Relaxed surfaces of Nb4GeSn3Mn8 (Pm-3m)

Miller indices refer to the conventional cell with roughly a = 6.4 Å. A slab's termination, or an adsorbate's site, needn't be the most stable one. Unless it was free, the lattice is the bulk crystal's, which may come from another functional.

A (110) slab (3 Ge, 24 Mn, 12 Nb and 9 Sn atoms, net moment 69.8 μB), relaxed in r2SCAN with the first 16 atoms held:
48
Lattice="6.3651 0 0 0 9.0016 0 0 0 26.0944" pbc="T T F"
Nb 0 0 11.891
Ge 3.183 0 11.891
Mn 1.635 2.188 11.891
Mn 4.73 2.188 11.891
Nb 0 4.501 11.891
Sn 3.183 4.501 11.891
Mn 1.635 6.814 11.891
Mn 4.73 6.814 11.891
Mn 1.635 0 14.079
Mn 4.73 0 14.079
Sn 0 2.25 14.141
Nb 3.183 2.25 14.141
Sn 0 6.751 14.141
Nb 3.183 6.751 14.141
Mn 1.635 4.501 14.204
Mn 4.73 4.501 14.204
Sn 3.183 0 7.262
Mn 1.536 2.307 7.29
Mn 4.829 2.307 7.29
Mn 1.536 6.694 7.29
Mn 4.829 6.694 7.29
Nb 0 0 7.503
Nb 0 4.501 7.473
Ge 3.183 4.501 7.515
Nb 3.183 2.259 9.613
Mn 1.567 4.501 9.608
Mn 4.798 4.501 9.608
Nb 3.183 6.742 9.613
Mn 1.657 0 9.67
Mn 4.708 0 9.67
Sn 0 2.222 9.674
Sn 0 6.78 9.674
Ge 3.183 4.501 16.325
Nb 0 0 16.399
Sn 3.183 0 16.351
Mn 1.631 2.305 16.426
Mn 4.734 2.305 16.426
Nb 0 4.501 16.414
Mn 1.631 6.697 16.426
Mn 4.734 6.697 16.426
Nb 3.183 2.271 18.569
Mn 1.741 4.501 18.577
Mn 4.624 4.501 18.577
Nb 3.183 6.73 18.569
Mn 1.678 0 18.718
Mn 4.687 0 18.718
Sn 0 2.275 18.755
Sn 0 6.727 18.755

A (100) slab (2 Ge, 16 Mn, 8 Nb and 6 Sn atoms, net moment 46.2 μB), relaxed in r2SCAN with the first 16 atoms held:
32
Lattice="6.3651 0 0 0 6.3651 0 0 0 25.8748" pbc="T T F"
Mn 1.635 1.635 10.484
Mn 4.73 1.635 10.484
Mn 1.635 4.73 10.484
Mn 4.73 4.73 10.484
Nb 0 0 12.12
Sn 3.183 0 12.12
Sn 0 3.183 12.12
Nb 3.183 3.183 12.12
Mn 1.635 1.635 13.755
Mn 4.73 1.635 13.755
Mn 1.635 4.73 13.755
Mn 4.73 4.73 13.755
Sn 0 0 15.302
Nb 3.183 0 15.302
Nb 0 3.183 15.302
Ge 3.183 3.183 15.302
Mn 1.67 1.67 7.342
Mn 4.695 1.67 7.342
Mn 1.67 4.695 7.342
Mn 4.695 4.695 7.342
Sn 0 0 8.869
Nb 3.183 0 8.919
Nb 0 3.183 8.919
Ge 3.183 3.183 8.95
Mn 1.633 1.633 16.889
Mn 4.732 1.633 16.889
Mn 1.633 4.732 16.889
Mn 4.732 4.732 16.889
Nb 0 0 18.366
Nb 3.183 3.183 18.379
Sn 3.183 0 18.546
Sn 0 3.183 18.546

A (210) slab (4 Ge, 32 Mn, 16 Nb and 12 Sn atoms, net moment 93.3 μB), relaxed in r2SCAN with the first 24 atoms held:
64
Lattice="6.3651 0 0 0 14.2327 0 0 0 25.4743" pbc="T T F"
Sn 0 4.27 10.968
Nb 3.183 4.27 10.968
Nb 0 11.386 10.968
Sn 3.183 11.386 10.968
Mn 1.635 6.424 11.62
Mn 4.73 6.424 11.62
Mn 1.635 13.58 11.699
Mn 4.73 13.58 11.699
Nb 0 1.423 12.391
Ge 3.183 1.423 12.391
Sn 0 8.54 12.391
Nb 3.183 8.54 12.391
Mn 1.635 3.499 13.083
Mn 4.73 3.499 13.083
Mn 1.635 10.655 13.162
Mn 4.73 10.655 13.162
Nb 0 5.693 13.814
Sn 3.183 5.693 13.814
Sn 0 12.809 13.814
Nb 3.183 12.809 13.814
Mn 1.635 0.731 14.467
Mn 4.73 0.731 14.467
Mn 1.635 7.887 14.546
Mn 4.73 7.887 14.546
Mn 1.541 0.697 7.373
Mn 4.824 0.697 7.373
Mn 1.704 7.71 7.459
Mn 4.662 7.71 7.459
Sn 3.183 2.919 8.011
Sn 0 9.965 7.999
Nb 3.183 9.844 8.198
Nb 0 2.8 8.254
Mn 1.548 5.086 8.749
Mn 4.817 5.086 8.749
Mn 1.699 12.138 8.673
Mn 4.666 12.138 8.673
Nb 3.183 0.037 9.548
Nb 0 7.137 9.547
Ge 3.183 7.061 9.603
Sn 0 14.17 9.574
Mn 1.639 9.216 10.219
Mn 4.726 9.216 10.219
Mn 1.625 2.125 10.298
Mn 4.74 2.125 10.298
Sn 0 2.818 15.182
Nb 3.183 2.864 15.226
Nb 0 9.979 15.239
Ge 3.183 9.984 15.151
Mn 1.526 4.99 15.945
Mn 4.839 4.99 15.945
Mn 1.667 12.071 15.937
Mn 4.698 12.071 15.937
Nb 0 14.22 16.638
Sn 3.183 0.086 16.747
Nb 3.183 7.055 16.682
Sn 0 7.213 16.748
Mn 1.769 9.362 17.323
Mn 4.596 9.362 17.323
Mn 1.501 2.304 17.478
Mn 4.864 2.304 17.478
Ge 3.183 4.357 17.838
Nb 0 4.441 17.959
Nb 3.183 11.472 17.953
Sn 0 11.476 18.079

A (310) slab (6 Ge, 48 Mn, 24 Nb and 18 Sn atoms, net moment 138.6 μB), relaxed in r2SCAN with the first 48 atoms held:
96
Lattice="6.3651 0 0 0 20.1281 0 0 0 27.8075" pbc="T T F"
Mn 1.635 17.137 11.304
Mn 4.73 17.137 11.304
Nb 0 2.013 11.36
Sn 3.183 2.013 11.36
Mn 1.635 7.017 11.416
Mn 4.73 7.017 11.416
Nb 0 12.077 11.36
Ge 3.183 12.077 11.36
Mn 1.635 14.034 12.338
Mn 4.73 14.034 12.338
Mn 1.635 4.081 12.394
Mn 4.73 4.081 12.394
Sn 0 9.058 12.366
Nb 3.183 9.058 12.366
Sn 0 19.122 12.366
Nb 3.183 19.122 12.366
Mn 1.635 11.098 13.317
Mn 4.73 11.098 13.317
Mn 1.635 0.979 13.428
Mn 4.73 0.979 13.428
Nb 0 6.038 13.373
Ge 3.183 6.038 13.373
Nb 0 16.103 13.373
Sn 3.183 16.103 13.373
Sn 0 3.019 14.379
Nb 3.183 3.019 14.379
Mn 1.635 7.995 14.351
Mn 4.73 7.995 14.351
Sn 0 13.083 14.379
Nb 3.183 13.083 14.379
Mn 1.635 18.171 14.407
Mn 4.73 18.171 14.407
Mn 1.635 5.06 15.33
Mn 4.73 5.06 15.33
Nb 0 0 15.385
Ge 3.183 0 15.385
Nb 0 10.064 15.385
Sn 3.183 10.064 15.385
Mn 1.635 15.068 15.441
Mn 4.73 15.068 15.441
Mn 1.635 1.957 16.364
Mn 4.73 1.957 16.364
Sn 0 7.045 16.392
Nb 3.183 7.045 16.392
Mn 1.635 12.133 16.42
Mn 4.73 12.133 16.42
Sn 0 17.109 16.392
Nb 3.183 17.109 16.392
Mn 1.692 18.932 7.367
Mn 4.673 18.932 7.367
Sn 0 0.975 8.201
Mn 1.672 16.149 8.324
Mn 4.693 16.149 8.324
Nb 3.183 0.832 8.401
Mn 1.684 3.018 9.241
Mn 4.681 3.018 9.241
Sn 3.183 8.012 9.313
Mn 1.679 13.015 9.381
Mn 4.686 13.015 9.381
Nb 0 18.076 9.354
Ge 3.183 18.101 9.421
Nb 0 7.96 9.528
Mn 1.526 10.114 10.24
Mn 4.839 10.114 10.24
Sn 0 5.023 10.281
Sn 0 15.07 10.312
Nb 3.183 15.099 10.349
Mn 1.621 20.102 10.319
Mn 4.744 20.102 10.319
Nb 3.183 5.073 10.358
Nb 0 3.988 17.376
Mn 1.545 9.077 17.414
Mn 4.82 9.077 17.414
Nb 0 14.092 17.412
Ge 3.183 14.124 17.36
Mn 1.631 19.156 17.37
Mn 4.734 19.156 17.37
Sn 3.183 3.995 17.492
Nb 3.183 0.965 18.273
Nb 3.183 11.068 18.391
Mn 1.646 16.11 18.387
Mn 4.719 16.11 18.387
Sn 0 1.032 18.451
Mn 1.518 6.036 18.507
Mn 4.847 6.036 18.507
Sn 0 11.203 18.464
Nb 0 8.138 19.324
Ge 3.183 8.084 19.26
Nb 0 18.103 19.301
Mn 1.766 13.183 19.461
Mn 4.599 13.183 19.461
Sn 3.183 18.217 19.469
Nb 3.183 15.261 20.293
Mn 1.654 10.013 20.366
Mn 4.711 10.013 20.366
Sn 0 15.202 20.437
